Relaxed structures: F-43m TiCoSb(110) on Pnma Sb2Se3(100)

2 cells of TiCoSb(110) on 1 of Sb2Se3(100), with [1-10] along [010]; the film is strained by −0.4% and −3.3% in the plane and +1.6% along its normal. The learned potential PET-MAD placed the film on the substrate, for up to three pairs of terminations. DFT then relaxed up to 6 Å on each side of the interface, with the rest of the substrate held and the rest of the film rigid, and the same atoms of each slab alone.

The interface (22 Co, 38 Sb, 24 Se and 22 Ti atoms), relaxed in r2SCAN+rVV10:
106
Lattice="3.9915 0 0 0 11.6356 0 0 0 60.48" pbc="T T F"
Se 0.994 2.22 6.997
Se 2.988 5.281 7.814
Sb 2.986 0.526 7.869
Se 0.998 10.084 8.993
Sb 0.992 4.043 9.058
Sb 2.988 7.879 9.975
Se 2.992 1.492 10.247
Se 0.994 6.416 11.078
Sb 0.993 11.212 11.321
Se 2.994 9.385 12.146
Se 0.998 3.567 13.101
Sb 2.994 5.378 13.88
Se 2.994 0.633 14.092
Se 0.998 7.304 14.982
Sb 0.998 1.996 15.262
Sb 2.994 9.64 15.982
Se 2.994 4.331 16.262
Se 0.998 11.002 17.151
Sb 0.998 6.258 17.364
Se 2.994 8.068 18.143
Se 0.998 2.251 19.097
Sb 2.994 0.44 19.877
Se 2.994 5.184 20.089
Se 0.998 10.149 20.978
Sb 0.998 3.822 21.259
Sb 2.994 7.814 21.978
Se 2.994 1.487 22.258
Se 0.998 6.451 23.148
Sb 0.998 11.196 23.36
Se 2.994 9.385 24.139
Se 0.928 3.583 25.228
Sb 2.881 5.602 25.78
Se 2.939 0.426 26.394
Se 0.932 7.392 26.792
Sb 0.944 1.939 27.283
Se 2.917 4.484 28.209
Sb 0.926 6.186 29.125
Sb 2.908 10.788 30.017
Se 2.912 8.106 30.505
Se 2.903 2.207 30.676
Ti 0.908 2.305 32.295
Sb 0.907 5.253 32.312
Ti 0.909 8.12 32.383
Co 2.903 9.596 32.366
Sb 0.908 11.141 32.386
Co 2.902 3.772 32.47
Ti 2.902 5.24 34.419
Co 0.907 6.729 34.421
Co 0.906 0.861 34.505
Sb 2.902 2.356 34.498
Sb 2.904 8.188 34.484
Ti 2.902 11.065 34.507
Sb 0.906 5.287 36.546
Ti 0.907 2.353 36.578
Co 2.902 3.784 36.571
Ti 0.907 8.162 36.576
Co 2.902 9.592 36.567
Sb 0.906 11.091 36.587
Co 0.908 0.872 38.667
Sb 2.903 2.369 38.667
Ti 2.901 5.26 38.667
Co 0.908 6.689 38.667
Sb 2.903 8.187 38.667
Ti 2.901 11.077 38.667
Ti 0.905 2.351 40.765
Co 2.904 3.781 40.766
Sb 0.907 5.278 40.765
Ti 0.905 8.168 40.765
Co 2.904 9.598 40.766
Sb 0.907 11.096 40.765
Co 0.908 0.872 42.864
Sb 2.903 2.369 42.864
Ti 2.901 5.26 42.864
Co 0.908 6.689 42.864
Sb 2.903 8.187 42.864
Ti 2.901 11.077 42.864
Ti 0.905 2.351 44.962
Co 2.904 3.781 44.962
Sb 0.907 5.278 44.962
Ti 0.905 8.168 44.962
Co 2.904 9.598 44.962
Sb 0.907 11.096 44.962
Co 0.908 0.872 47.06
Sb 2.903 2.369 47.06
Ti 2.901 5.26 47.06
Co 0.908 6.689 47.06
Sb 2.903 8.187 47.06
Ti 2.901 11.077 47.06
Ti 0.906 2.359 49.127
Co 2.902 3.793 49.11
Ti 0.906 8.177 49.127
Co 2.902 9.611 49.11
Sb 0.906 5.29 49.167
Sb 0.906 11.108 49.167
Co 0.905 0.922 51.231
Sb 2.9 2.383 51.188
Co 0.905 6.739 51.231
Sb 2.9 8.201 51.188
Ti 2.902 5.277 51.303
Ti 2.902 11.095 51.303
Ti 0.904 2.439 53.217
Co 2.902 3.864 53.151
Ti 0.904 8.257 53.217
Co 2.902 9.682 53.151
Sb 0.904 5.407 53.505
Sb 0.904 11.225 53.505

The strained slab of F-43m TiCoSb(110) alone (22 Co, 22 Sb and 22 Ti atoms), relaxed in r2SCAN+rVV10:
66
Lattice="3.9915 0 0 0 11.6356 0 0 0 34.56" pbc="T T F"
Sb 0.893 5.452 6.582
Sb 0.893 11.27 6.582
Ti 0.893 2.481 6.936
Ti 0.893 8.299 6.936
Co 2.889 3.864 6.979
Co 2.889 9.681 6.979
Ti 2.889 5.237 8.821
Ti 2.889 11.054 8.821
Co 0.893 0.922 8.868
Sb 2.889 2.354 8.949
Co 0.893 6.74 8.868
Sb 2.889 8.172 8.949
Ti 0.893 2.364 11.005
Co 2.889 3.789 11.006
Sb 0.893 5.295 10.965
Ti 0.893 8.182 11.005
Co 2.889 9.607 11.006
Sb 0.893 11.113 10.965
Co 0.895 0.877 13.085
Sb 2.89 2.374 13.085
Ti 2.888 5.265 13.085
Co 0.895 6.695 13.085
Sb 2.89 8.192 13.085
Ti 2.888 11.083 13.085
Ti 0.892 2.356 15.183
Co 2.891 3.786 15.183
Sb 0.894 5.283 15.183
Ti 0.892 8.174 15.183
Co 2.891 9.604 15.183
Sb 0.894 11.101 15.183
Co 0.895 0.877 17.281
Sb 2.89 2.374 17.281
Ti 2.888 5.265 17.281
Co 0.895 6.695 17.281
Sb 2.89 8.192 17.281
Ti 2.888 11.083 17.281
Ti 0.892 2.356 19.379
Co 2.891 3.786 19.38
Sb 0.894 5.283 19.379
Ti 0.892 8.174 19.379
Co 2.891 9.604 19.38
Sb 0.894 11.101 19.379
Co 0.895 0.877 21.478
Sb 2.89 2.374 21.478
Ti 2.888 5.265 21.478
Co 0.895 6.695 21.478
Sb 2.89 8.192 21.478
Ti 2.888 11.083 21.478
Ti 0.893 2.365 23.545
Co 2.889 3.799 23.528
Ti 0.893 8.182 23.545
Co 2.889 9.616 23.528
Sb 0.893 5.295 23.585
Sb 0.893 11.113 23.585
Co 0.892 0.927 25.648
Sb 2.887 2.388 25.606
Co 0.892 6.745 25.648
Sb 2.887 8.206 25.606
Ti 2.889 5.282 25.721
Ti 2.889 11.1 25.721
Ti 0.891 2.444 27.635
Co 2.889 3.869 27.568
Ti 0.891 8.262 27.635
Co 2.889 9.687 27.568
Sb 0.891 5.413 27.922
Sb 0.891 11.23 27.922
